Relaxed crystal structures

SrNd2O4 (Fd-3m), relaxed in r2SCAN:
{"group": "Fd-3m", "origin": 2, "cell": {"a": 10.147}, "sites": [["Sr", "8a", 0.125, 0.125, 0.125], ["Nd", "16d", 0.5, 0.5, 0.5], ["O", "32e", 0.2645, 0.2645, 0.2645]]}

Sr2BeO3 (Cmce), relaxed in r2SCAN:
{"group": "Cmce", "cell": {"a": 5.265, "b": 10.496, "c": 11.513}, "sites": [["Sr", "8f", 0, 0.0585, 0.1488], ["Sr", "8f", 0, 0.1462, 0.5767], ["Be", "8f", 0, 0.245, 0.3307], ["O", "8e", 0.25, 0.2696, 0.25], ["O", "8f", 0, 0.0821, 0.3666], ["O", "8f", 0, 0.1583, 0.9481]]}

BeO (P63mc), relaxed in r2SCAN:
{"group": "P6_3mc", "cell": {"a": 2.695, "c": 4.375}, "sites": [["Be", "2b", "1/3", "2/3", 0], ["O", "2b", "1/3", "2/3", 0.3779]]}
